Relaxed structures from a DFT study of these cases:
- MoO2Cl2 adsorbed on a full inhibitor layer of butanal (bound by butanal → C4H7O* + ½ H2; 5.9 per nm²) on bare Mo(110)
- the reaction MoO2Cl2 → MoOCl2* + O* at a full inhibitor layer of butanal (bound by butanal → C4H7O* + ½ H2; 5.9 per nm²) on bare Mo(110)
- the reaction MoO2Cl2 → MoO2Cl2* (between the inhibitors) at a full inhibitor layer of butanal (bound by butanal → C4H7O* + ½ H2; 5.9 per nm²) on bare Mo(110)
- the reaction MoO2Cl2 → MoO2Cl* + Cl* at a full inhibitor layer of butanal (bound by butanal → C4H7O* + ½ H2; 5.9 per nm²) on bare Mo(110)
- MoO2Cl2 adsorbed on a full inhibitor layer of butanal (bound by butanal → C4H7O* + ½ H2; 5.9 per nm²), less one molecule per cell, on bare Mo(110)
- the reaction MoO2Cl2 → MoOCl2* + O* at a full inhibitor layer of butanal (bound by butanal → C4H7O* + ½ H2; 5.9 per nm²), less one molecule per cell, on bare Mo(110)
- the reaction MoO2Cl2 → MoO2Cl* + Cl* at a full inhibitor layer of butanal (bound by butanal → C4H7O* + ½ H2; 5.9 per nm²), less one molecule per cell, on bare Mo(110)

They can include metastable forms and reference structures, such as a clean host or a free molecule. Learned potentials proposed many of the starting structures, and made any amorphous part.

A slab (C36Cl2H63Mo89O11), relaxed in r2SCAN+rVV10 with the first 44 atoms held:
201
Lattice="12.9631 0 0 -6.1003 11.8623 0 0 0 30" pbc="T T F"
Mo 6.482 0 6
Mo 9.15 0.539 6
Mo 11.819 1.078 6
Mo 1.525 1.618 6
Mo 4.194 2.157 6
Mo 6.863 2.696 6
Mo 9.532 3.235 6
Mo -0.762 3.774 6
Mo 1.906 4.314 6
Mo 4.575 4.853 6
Mo 7.244 5.392 6
Mo -3.05 5.931 6
Mo -0.381 6.47 6
Mo 2.288 7.01 6
Mo 4.957 7.549 6
Mo 7.625 8.088 6
Mo -2.669 8.627 6
Mo 0 9.166 6
Mo 2.669 9.706 6
Mo 5.338 10.245 6
Mo -4.957 10.784 6
Mo -2.288 11.323 6
Mo 0 0 8.223
Mo 2.669 0.539 8.223
Mo 5.338 1.078 8.223
Mo 8.007 1.618 8.223
Mo 10.676 2.157 8.223
Mo 0.381 2.696 8.223
Mo 3.05 3.235 8.223
Mo 5.719 3.774 8.223
Mo 8.388 4.314 8.223
Mo -1.906 4.853 8.223
Mo 0.763 5.392 8.223
Mo 3.431 5.931 8.223
Mo 6.1 6.47 8.223
Mo 8.769 7.01 8.223
Mo -1.525 7.549 8.223
Mo 1.144 8.088 8.223
Mo 3.813 8.627 8.223
Mo 6.482 9.166 8.223
Mo -3.813 9.706 8.223
Mo -1.144 10.245 8.223
Mo 1.525 10.784 8.223
Mo 4.194 11.323 8.223
Mo 11.813 1.065 10.441
Mo 1.516 1.613 10.427
Mo 4.181 2.157 10.404
Mo 9.537 3.228 10.386
Mo 7.627 8.093 10.438
Mo 0.009 9.179 10.391
Mo 5.317 10.229 10.424
Mo -4.958 10.772 10.385
Mo -2.283 11.33 10.446
Mo 9.123 0.508 10.482
Mo 6.834 2.682 10.531
Mo -0.768 3.77 10.464
Mo 1.892 4.323 10.493
Mo 4.583 4.859 10.499
Mo 7.254 5.406 10.471
Mo 9.898 5.919 10.469
Mo -0.381 6.463 10.483
Mo 2.301 7.01 10.482
Mo 4.965 7.545 10.472
Mo -2.668 8.609 10.465
Mo 2.677 9.694 10.474
Mo 0.368 11.857 10.491
Mo 12.916 0.036 12.537
Mo 2.661 0.469 12.526
Mo 10.623 2.144 12.524
Mo 7.969 1.677 12.631
Mo 3.035 3.124 12.618
Mo 5.633 3.847 12.608
Mo 8.47 4.246 12.636
Mo 3.389 6.016 12.644
Mo -1.43 7.567 12.552
Mo 6.512 9.095 12.606
Mo -3.813 9.69 12.606
Mo -1.133 10.207 12.59
Mo 0.371 2.632 12.652
Mo -1.945 4.71 12.705
Mo 0.77 5.374 12.694
Mo 6.241 6.493 12.677
Mo 8.78 6.985 12.714
Mo 1.062 8.035 12.672
Mo 3.803 8.646 12.698
Mo 1.53 10.672 12.654
Mo 4.256 11.335 12.709
Mo 5.106 1.063 12.885
O 7.303 0.345 14.103
O -2.459 6.458 14.06
O 4.645 2.756 14.178
O 3.107 10.296 14.218
O 10.518 0.906 14.294
O -0.385 4.324 14.262
O 6.159 5.1 14.255
O 3.632 7.339 14.325
O -3.875 8.557 14.3
H -0.267 10.294 14.398
C 11.734 0.285 14.514
C -0.042 1.139 14.485
Cl 2.512 4.649 14.498
C 7.867 9.161 14.518
H -0.427 2.167 14.601
C 7.483 4.8 14.577
C 6.08 0.467 14.74
C 7.83 3.39 14.682
C 6.711 8.285 14.718
C -0.899 11.21 14.679
H 6.937 2.773 14.768
H 7.052 7.247 14.847
H 0.831 6.462 14.948
C 1.219 7.486 14.91
H 1.844 0.261 15.019
H -5.022 10.022 15.182
H 7.917 5.467 15.32
C 2.664 7.484 15.339
H 5.6 11.408 15.305
C -2.285 6.434 15.424
C 1.079 0.902 15.483
C 4.613 3.03 15.54
H -0.686 8.274 15.483
H 6.072 1.178 15.56
H 1.56 1.871 15.633
H 9.271 2.095 15.633
C -0.193 4.272 15.623
C 3.238 10.592 15.555
H -1.287 6.131 15.704
H -2.155 9.809 15.677
H -2.787 11.41 15.725
C 8.819 3.076 15.788
H 9.629 3.811 15.767
H 5.116 3.951 15.803
H 0.652 9.33 15.839
C -1.857 10.853 15.811
H 3.498 1.37 15.948
C 0.338 8.29 15.861
H 2.869 8.451 15.87
H 5.813 9.768 15.938
H 4.247 10.47 15.904
H 0.559 4.963 15.988
H 4.954 8.25 15.967
C 5.948 8.689 15.964
H 8.785 7.038 16.106
H 1.279 11.106 16.108
H 11.419 2.751 16.215
C 3.964 2.239 16.388
C -3.19 6.685 16.365
C 2.303 10.983 16.417
C -0.784 3.468 16.509
C 0.698 0.318 16.841
O 4.851 5.85 16.809
H 7.23 11.143 16.778
C 8.11 3.11 17.139
Mo 3.331 6.526 17.13
H 7.298 2.379 17.158
C 6.721 8.344 17.23
H 7.713 8.799 17.195
C -1.281 11.056 17.213
H -0.109 0.889 17.302
H 7.66 4.089 17.332
H 6.841 7.263 17.332
C 0.345 7.811 17.308
H 5.152 0.221 17.366
H 0.185 6.735 17.385
H -0.43 10.403 17.399
H 1.555 0.343 17.518
H 10.631 0.328 17.578
O 2.252 5.306 17.604
C -2.887 6.464 17.814
H 1.293 8.047 17.804
C 3.713 2.464 17.85
H 2.83 3.106 17.944
H -1.872 6.069 17.906
H -0.424 8.303 17.904
C 2.587 11.298 17.854
H 8.791 2.875 17.96
C -0.376 3.517 17.958
H -2.039 10.837 17.969
H 8.17 0.371 18.097
H 0.44 2.804 18.13
H 6.213 8.707 18.125
H 4.598 10.495 18.073
H 5.218 3.997 18.205
H 0.059 4.493 18.182
H 9.409 5.679 18.192
C 4.058 11.434 18.209
H 3.436 1.506 18.299
H -2.541 8.563 18.269
H 2.117 10.539 18.493
H 11.037 2.213 18.739
H 5.696 2.381 18.73
C 4.855 3.075 18.655
C -3.048 7.7 18.702
H 10.648 3.927 18.85
H 8.866 7.962 18.836
C -1.506 3.202 18.931
Cl 3.64 7.955 18.904
H 4.181 11.731 19.252
H 4.52 3.304 19.668
H -2.623 7.517 19.692
H -1.143 3.214 19.96

A slab (C36Cl2H63Mo89O11), relaxed in r2SCAN+rVV10 with the first 44 atoms held:
201
Lattice="12.9631 0 0 -6.1003 11.8623 0 0 0 30" pbc="T T F"
Mo 6.482 0 6
Mo 9.15 0.539 6
Mo 11.819 1.078 6
Mo 1.525 1.618 6
Mo 4.194 2.157 6
Mo 6.863 2.696 6
Mo 9.532 3.235 6
Mo -0.762 3.774 6
Mo 1.906 4.314 6
Mo 4.575 4.853 6
Mo 7.244 5.392 6
Mo -3.05 5.931 6
Mo -0.381 6.47 6
Mo 2.288 7.01 6
Mo 4.957 7.549 6
Mo 7.625 8.088 6
Mo -2.669 8.627 6
Mo 0 9.166 6
Mo 2.669 9.706 6
Mo 5.338 10.245 6
Mo -4.957 10.784 6
Mo -2.288 11.323 6
Mo 0 0 8.223
Mo 2.669 0.539 8.223
Mo 5.338 1.078 8.223
Mo 8.007 1.618 8.223
Mo 10.676 2.157 8.223
Mo 0.381 2.696 8.223
Mo 3.05 3.235 8.223
Mo 5.719 3.774 8.223
Mo 8.388 4.314 8.223
Mo -1.906 4.853 8.223
Mo 0.763 5.392 8.223
Mo 3.431 5.931 8.223
Mo 6.1 6.47 8.223
Mo 8.769 7.01 8.223
Mo -1.525 7.549 8.223
Mo 1.144 8.088 8.223
Mo 3.813 8.627 8.223
Mo 6.482 9.166 8.223
Mo -3.813 9.706 8.223
Mo -1.144 10.245 8.223
Mo 1.525 10.784 8.223
Mo 4.194 11.323 8.223
Mo 11.813 1.059 10.449
Mo 1.515 1.606 10.436
Mo 4.185 2.155 10.413
Mo 9.538 3.232 10.381
Mo 7.628 8.095 10.437
Mo 0.009 9.178 10.395
Mo 5.317 10.238 10.417
Mo -4.961 10.772 10.388
Mo -2.284 11.33 10.447
Mo 9.118 0.511 10.484
Mo 6.838 2.685 10.526
Mo -0.767 3.767 10.46
Mo 1.892 4.312 10.493
Mo 4.581 4.857 10.498
Mo 7.256 5.414 10.469
Mo 9.899 5.919 10.465
Mo -0.381 6.458 10.48
Mo 2.296 7.005 10.474
Mo 4.961 7.552 10.482
Mo -2.667 8.61 10.463
Mo 2.679 9.695 10.47
Mo 0.372 11.851 10.492
Mo 2.655 0.464 12.517
Mo 10.627 2.163 12.505
Mo 12.89 0.03 12.576
Mo 7.956 1.71 12.608
Mo 3.039 3.116 12.637
Mo 5.64 3.858 12.599
Mo 8.473 4.255 12.641
Mo 3.385 5.997 12.639
Mo -1.428 7.568 12.552
Mo 6.511 9.108 12.585
Mo -3.806 9.693 12.61
Mo -1.145 10.191 12.584
Mo 0.375 2.611 12.677
Mo -1.945 4.722 12.7
Mo 0.772 5.356 12.665
Mo 6.246 6.497 12.683
Mo 8.793 6.992 12.718
Mo 1.076 8.054 12.679
Mo 3.818 8.626 12.651
Mo 1.567 10.651 12.665
Mo 4.24 11.331 12.754
Mo 5.112 1.068 12.88
O 7.156 0.366 14.014
O -2.451 6.481 14.072
O 4.663 2.768 14.169
O -0.39 4.33 14.24
O 10.454 0.986 14.268
O 6.149 5.105 14.254
O 3.642 7.326 14.283
O -3.9 8.583 14.311
H -0.339 10.258 14.39
O 3.134 10.413 14.392
C 11.63 0.301 14.535
C -0.108 1.116 14.523
Cl 2.492 4.662 14.495
C 7.834 9.176 14.511
H -0.459 2.156 14.633
C 7.475 4.816 14.575
C 7.844 3.412 14.695
C 6.692 8.278 14.684
C -0.957 11.178 14.703
C 6.015 0.418 14.779
H 6.961 2.778 14.777
H 7.054 7.253 14.856
C 1.249 7.564 14.924
H 0.811 6.562 14.979
H 1.722 0.174 15.149
H -5.081 10.034 15.18
H 7.9 5.49 15.318
C 2.7 7.516 15.322
H 5.403 11.455 15.349
C -2.257 6.512 15.434
H 8.504 0.099 15.54
C 4.609 3.019 15.535
H -0.59 8.463 15.547
C 0.962 0.846 15.57
H 6.038 1.135 15.592
C -0.214 4.312 15.605
C 2.928 11.017 15.604
H 1.467 1.8 15.735
H 9.317 2.19 15.704
H -1.24 6.274 15.71
H 5.525 9.728 15.723
H 3.411 1.403 15.848
C 8.81 3.147 15.835
H 5.14 3.914 15.83
H 9.589 3.916 15.834
H 2.943 8.49 15.797
H -2.175 9.789 15.764
H -2.823 11.387 15.789
H 4.935 8.101 15.861
C 0.446 8.43 15.889
C 5.841 8.696 15.862
H 0.825 9.456 15.857
C -1.884 10.839 15.86
H 0.525 5.017 15.964
H 8.786 7.041 16.11
H 11.402 2.791 16.19
C 3.898 2.234 16.337
C -3.17 6.746 16.373
C -0.811 3.515 16.491
O 4.85 5.812 16.781
C 3.275 10.579 16.817
H 6.936 11.15 16.823
C 0.478 0.296 16.907
H 3.852 9.679 16.969
Mo 3.334 6.492 17.115
H 7.565 9.016 17.137
H 7.269 2.403 17.164
C 8.053 3.166 17.161
C 6.587 8.533 17.183
C -1.249 11.096 17.228
H -0.308 0.927 17.323
H 7.558 4.129 17.323
C 0.47 7.943 17.334
H -0.316 10.545 17.342
H 5.081 0.29 17.365
H 0.255 6.875 17.406
H 6.741 7.473 17.406
O 2.232 5.269 17.525
H 1.299 0.26 17.628
H 8.531 0.408 17.802
C 3.608 2.419 17.796
C -2.857 6.599 17.827
H 1.445 8.129 17.801
H 2.718 3.053 17.881
C -0.437 3.57 17.946
H -1.837 6.223 17.941
H 8.711 2.97 18.009
H -0.251 8.468 17.963
H 6.036 8.97 18.017
H -1.925 10.799 18.032
H 0.358 2.838 18.141
C 2.871 11.303 18.064
H 3.323 1.448 18.212
H 5.08 3.962 18.23
H 0.014 4.538 18.175
H 9.446 5.827 18.245
H -2.461 8.696 18.207
H 10.962 0.15 18.56
C 4.726 3.017 18.641
C -3.036 7.878 18.644
H 2.082 10.733 18.574
H 5.578 2.337 18.702
H 10.903 2.32 18.654
H -4.081 8.185 18.678
H 10.588 4.044 18.802
C -1.6 3.283 18.885
Cl 3.68 7.78 18.987
C 4.033 11.488 19.037
H 4.409 10.521 19.376
H 4.373 3.203 19.657
H -2.696 7.733 19.671
H 9.829 0.195 19.918
H -1.265 3.251 19.923

A slab (C36H63Mo88O9), relaxed in r2SCAN+rVV10 with the first 44 atoms held:
196
Lattice="12.9631 0 0 -6.1003 11.8623 0 0 0 27.5" pbc="T T F"
Mo 6.482 0 6
Mo 9.15 0.539 6
Mo 11.819 1.078 6
Mo 1.525 1.618 6
Mo 4.194 2.157 6
Mo 6.863 2.696 6
Mo 9.532 3.235 6
Mo -0.762 3.774 6
Mo 1.906 4.314 6
Mo 4.575 4.853 6
Mo 7.244 5.392 6
Mo -3.05 5.931 6
Mo -0.381 6.47 6
Mo 2.288 7.01 6
Mo 4.957 7.549 6
Mo 7.625 8.088 6
Mo -2.669 8.627 6
Mo 0 9.166 6
Mo 2.669 9.706 6
Mo 5.338 10.245 6
Mo -4.957 10.784 6
Mo -2.288 11.323 6
Mo 0 0 8.223
Mo 2.669 0.539 8.223
Mo 5.338 1.078 8.223
Mo 8.007 1.618 8.223
Mo 10.676 2.157 8.223
Mo 0.381 2.696 8.223
Mo 3.05 3.235 8.223
Mo 5.719 3.774 8.223
Mo 8.388 4.314 8.223
Mo -1.906 4.853 8.223
Mo 0.763 5.392 8.223
Mo 3.431 5.931 8.223
Mo 6.1 6.47 8.223
Mo 8.769 7.01 8.223
Mo -1.525 7.549 8.223
Mo 1.144 8.088 8.223
Mo 3.813 8.627 8.223
Mo 6.482 9.166 8.223
Mo -3.813 9.706 8.223
Mo -1.144 10.245 8.223
Mo 1.525 10.784 8.223
Mo 4.194 11.323 8.223
Mo 11.814 1.079 10.443
Mo 1.514 1.606 10.411
Mo 4.179 2.176 10.411
Mo 9.526 3.215 10.41
Mo 7.637 8.099 10.436
Mo -0.005 9.171 10.395
Mo -4.959 10.761 10.397
Mo 6.49 0.019 10.476
Mo 9.156 0.55 10.5
Mo 6.862 2.71 10.476
Mo -0.762 3.771 10.482
Mo 1.902 4.318 10.462
Mo 4.597 4.871 10.485
Mo 7.243 5.403 10.478
Mo 9.91 5.919 10.46
Mo -0.378 6.461 10.5
Mo 2.301 7.034 10.451
Mo 4.961 7.55 10.483
Mo -2.653 8.619 10.468
Mo 2.685 9.729 10.474
Mo 5.319 10.225 10.475
Mo -2.305 11.317 10.458
Mo -0.026 0.092 12.53
Mo 2.67 0.569 12.54
Mo 2.982 3.163 12.54
Mo 1.49 10.767 12.505
Mo 10.659 2.143 12.555
Mo 5.611 3.802 12.626
Mo 3.436 5.948 12.637
Mo 8.834 6.972 12.601
Mo -1.474 7.646 12.604
Mo 1.174 8.023 12.639
Mo 6.644 9.063 12.597
Mo -1.131 10.218 12.622
Mo 5.317 1.022 12.671
Mo 0.421 2.713 12.687
Mo 8.474 4.208 12.652
Mo -1.965 4.757 12.703
Mo 0.805 5.456 12.683
Mo 6.279 6.519 12.666
Mo -3.797 9.744 12.744
Mo 7.806 1.671 12.813
Mo 3.797 8.612 12.792
Mo 4.323 11.333 12.779
O 3.941 4.25 14.043
O -0.326 4.345 14.175
O 6.346 5.031 14.192
O -2.525 6.593 14.158
O 7.897 0.106 14.262
O 10.694 0.951 14.337
O 3.726 7.209 14.344
O 4.035 10.051 14.412
C 0.138 1.186 14.524
H -0.213 10.485 14.505
C -0.623 11.55 14.532
C 11.914 0.351 14.574
C 6.63 0.6 14.574
C 7.661 4.782 14.58
C 2.489 7.816 14.55
C 7.204 7.936 14.622
C 7.66 9.35 14.57
C 1.312 6.967 14.658
H 8.138 7.357 14.716
O -3.94 9.567 14.703
H 1.95 0.03 14.837
H -0.189 2.217 14.752
C 7.968 3.371 14.764
H 1.617 5.912 14.823
H 7.022 2.855 14.929
H 7.06 10.066 15.132
C 1.365 0.813 15.348
H 8.013 5.503 15.309
H 2.529 8.62 15.277
H 5.755 11.432 15.327
H 2.01 1.697 15.372
C 4.014 3.887 15.359
H 6.664 1.241 15.458
H 4.301 2.843 15.484
C -0.511 4.438 15.525
C -2.792 6.618 15.505
H 9.932 3.56 15.632
H 5.284 7.87 15.572
H 0.128 8.485 15.593
H -2.407 11.007 15.604
C -1.55 11.669 15.739
H 4.146 0.824 15.784
H 9.259 1.978 15.763
C 8.993 3.033 15.83
H -1.415 4.973 15.784
H 6.193 6.45 15.817
H -0.479 6.873 15.829
C 0.433 7.453 15.796
C 6.29 7.536 15.783
C 3.996 10.058 15.759
H 9.749 5.686 15.868
H -2.14 8.548 15.971
H 9.199 0.054 16.151
H 3.537 5.732 16.221
H 4.42 9.166 16.212
H 1.183 3.44 16.31
C -2.543 7.615 16.349
C 3.779 4.688 16.394
C 0.25 3.96 16.508
C 3.542 11.023 16.569
C 1.102 0.327 16.771
H -5.42 11.184 16.785
C 6.751 8.037 17.144
H -0.48 10.31 17.055
C -0.843 11.343 17.052
H 6.124 0.124 17.213
C 8.487 3.35 17.238
C 1.126 7.383 17.158
H 1.986 8.055 17.212
H 6.827 9.126 17.178
H 2.03 0.299 17.348
H 0.398 0.989 17.274
H 7.561 2.807 17.45
H 8.268 4.416 17.359
H 1.482 6.369 17.354
H 7.726 7.626 17.402
H 4.157 3.141 17.802
C 3.876 4.2 17.802
C -2.707 7.462 17.831
C -0.184 4.198 17.927
H -1.046 4.873 17.91
H 6.045 7.732 17.921
H -1.514 11.468 17.904
H 9.221 3.069 17.998
H 9.516 6.682 18.045
H 0.44 7.663 17.962
H -3.905 9.266 18.074
C 3.712 10.93 18.052
H 11.669 2.346 18.181
H 5.863 4.984 18.178
H 2.891 4.255 18.284
H -1.764 7.09 18.254
H 4.142 9.956 18.312
H 4.446 11.68 18.379
H 0.605 4.73 18.471
C -3.058 8.765 18.544
H -2.211 9.45 18.51
H 8.094 0.275 18.596
C 4.87 5.012 18.631
H 1.667 10.404 18.565
C -0.551 2.942 18.717
H 4.558 6.057 18.684
C 2.415 11.155 18.827
H 0.322 2.313 18.896
H -3.303 8.586 19.592
H -0.969 3.213 19.689
H 4.944 4.629 19.651
H 2.586 11.111 19.905

A slab (C36Cl2H63Mo89O11), relaxed in r2SCAN+rVV10 with the first 44 atoms held:
201
Lattice="12.9631 0 0 -6.1003 11.8623 0 0 0 30" pbc="T T F"
Mo 6.482 0 6
Mo 9.15 0.539 6
Mo 11.819 1.078 6
Mo 1.525 1.618 6
Mo 4.194 2.157 6
Mo 6.863 2.696 6
Mo 9.532 3.235 6
Mo -0.762 3.774 6
Mo 1.906 4.314 6
Mo 4.575 4.853 6
Mo 7.244 5.392 6
Mo -3.05 5.931 6
Mo -0.381 6.47 6
Mo 2.288 7.01 6
Mo 4.957 7.549 6
Mo 7.625 8.088 6
Mo -2.669 8.627 6
Mo 0 9.166 6
Mo 2.669 9.706 6
Mo 5.338 10.245 6
Mo -4.957 10.784 6
Mo -2.288 11.323 6
Mo 0 0 8.223
Mo 2.669 0.539 8.223
Mo 5.338 1.078 8.223
Mo 8.007 1.618 8.223
Mo 10.676 2.157 8.223
Mo 0.381 2.696 8.223
Mo 3.05 3.235 8.223
Mo 5.719 3.774 8.223
Mo 8.388 4.314 8.223
Mo -1.906 4.853 8.223
Mo 0.763 5.392 8.223
Mo 3.431 5.931 8.223
Mo 6.1 6.47 8.223
Mo 8.769 7.01 8.223
Mo -1.525 7.549 8.223
Mo 1.144 8.088 8.223
Mo 3.813 8.627 8.223
Mo 6.482 9.166 8.223
Mo -3.813 9.706 8.223
Mo -1.144 10.245 8.223
Mo 1.525 10.784 8.223
Mo 4.194 11.323 8.223
Mo 4.187 2.147 10.424
Mo 9.553 3.228 10.384
Mo 4.961 7.556 10.437
Mo 7.621 8.092 10.445
Mo -0.009 9.167 10.402
Mo 2.663 9.708 10.448
Mo 5.31 10.239 10.419
Mo -4.951 10.777 10.42
Mo -2.289 11.323 10.445
Mo 9.109 0.516 10.486
Mo 11.821 1.067 10.457
Mo 1.527 1.603 10.493
Mo 6.859 2.684 10.514
Mo -0.744 3.771 10.491
Mo 1.875 4.305 10.503
Mo 4.597 4.855 10.452
Mo 7.265 5.419 10.468
Mo 9.915 5.915 10.463
Mo -0.407 6.458 10.491
Mo 2.284 6.994 10.45
Mo -2.684 8.606 10.484
Mo 0.367 11.85 10.477
Mo 10.675 2.174 12.489
Mo 3.426 5.955 12.543
Mo 12.857 0.016 12.618
Mo 2.585 0.513 12.628
Mo 7.958 1.759 12.632
Mo 3.114 3.172 12.647
Mo 5.674 3.841 12.583
Mo 8.497 4.258 12.62
Mo -1.477 7.557 12.601
Mo 1.12 8.05 12.6
Mo 3.812 8.563 12.631
Mo 6.455 9.098 12.561
Mo -3.835 9.722 12.626
Mo -1.199 10.189 12.573
Mo -1.9 4.725 12.704
Mo 0.772 5.393 12.748
Mo 6.217 6.48 12.68
Mo 8.813 6.988 12.726
Mo 1.538 10.681 12.669
Mo 4.174 11.3 12.721
Mo 5.217 1.068 12.775
Mo 0.416 2.528 12.921
O 7.061 0.384 13.991
O 2.491 4.736 13.957
O 2.195 2.062 14.116
O 4.663 2.78 14.056
O 10.348 0.953 14.196
O 6.263 5.036 14.246
O -2.517 6.478 14.185
O 3.61 7.223 14.235
O -0.3 4.266 14.268
O -4.094 8.561 14.301
O 2.925 10.623 14.364
C 11.475 0.189 14.463
C 7.614 9.091 14.542
H -0.684 10.265 14.467
C -0.249 0.938 14.642
C 7.596 4.784 14.577
C 2.451 7.881 14.57
C -1.133 11.317 14.627
C 7.957 3.378 14.715
C 1.18 7.223 14.714
C 6.514 8.152 14.657
C 5.951 0.444 14.769
H -0.576 1.983 14.818
H 6.943 7.144 14.777
H 7.052 2.789 14.869
H 1.249 6.167 14.958
H 2.643 8.72 15.229
H 5.219 11.257 15.183
H 7.991 5.5 15.298
H 7.63 9.911 15.252
H 10.007 3.428 15.387
C 2.638 4.504 15.361
H -2.978 10.569 15.389
H 4.693 5.142 15.55
C -2.789 6.363 15.533
H 0.298 8.993 15.482
H -4.806 11.534 15.46
H 5.99 1.17 15.573
C -0.47 4.563 15.605
H -0.738 7.615 15.602
H 3.361 0.386 15.728
Mo 3.602 2.707 15.742
C 9.039 3.048 15.734
C 0.295 7.932 15.719
H 5.12 9.404 15.743
C 2.887 11.011 15.663
C -2.207 11.282 15.693
C 0.626 0.464 15.787
H 9.169 1.966 15.757
H 10.035 5.332 15.834
H -0.696 5.608 15.771
H 4.76 7.703 15.805
C 5.578 8.413 15.83
H 1.68 4.572 15.862
H 1.285 1.279 16.052
C 3.806 4.835 16.1
H -2.668 8.365 16.148
H 0.892 10.582 16.144
H 3.82 11.391 16.056
H -0.059 2.698 16.483
C -2.805 7.333 16.45
C 1.849 10.933 16.5
C -0.355 3.725 16.634
H 6.227 10.953 16.946
C 12.843 0.046 17.051
Cl 5.57 2.635 17.086
H -1.24 9.971 17.131
C -1.708 10.958 17.097
C 8.76 3.546 17.157
H 8.267 4.521 17.169
H 3.541 6.596 17.203
H 6.726 7.256 17.232
C 0.753 7.738 17.162
C 6.311 8.265 17.155
H 7.141 8.966 17.249
H 12.094 0.79 17.332
H 1.774 8.102 17.297
C 3.608 5.524 17.436
H 0.734 6.684 17.448
H -0.986 11.701 17.438
H 8.111 2.861 17.699
H 9.696 3.636 17.711
Cl 2.439 2.367 17.774
H 2.63 5.244 17.837
H -2.544 10.967 17.798
H 9.731 0.797 17.896
C -2.812 7.037 17.921
H 0.114 8.288 17.857
C 1.896 11.355 17.936
H -5.518 11.816 17.883
H 5.639 8.413 18.005
H 7.277 0.31 18.081
C -0.452 4.188 18.059
H -1.118 5.05 18.123
H 5.672 5.436 18.119
H 9.872 5.994 18.089
H -1.772 7.126 18.262
H 0.539 4.54 18.373
H 3.999 10.998 18.366
C 4.662 5.322 18.516
H -3.524 9.001 18.529
C 3.257 11.796 18.452
H 1.517 10.533 18.557
H 8.246 7.719 18.727
H 11.129 2.652 18.769
C -3.658 7.952 18.802
H 4.591 4.327 18.95
C -0.877 3.1 19.04
H -0.131 2.306 19.071
H 4.523 6.058 19.312
H 9.294 0.221 19.503
H -3.367 7.842 19.848
H -0.973 3.51 20.047
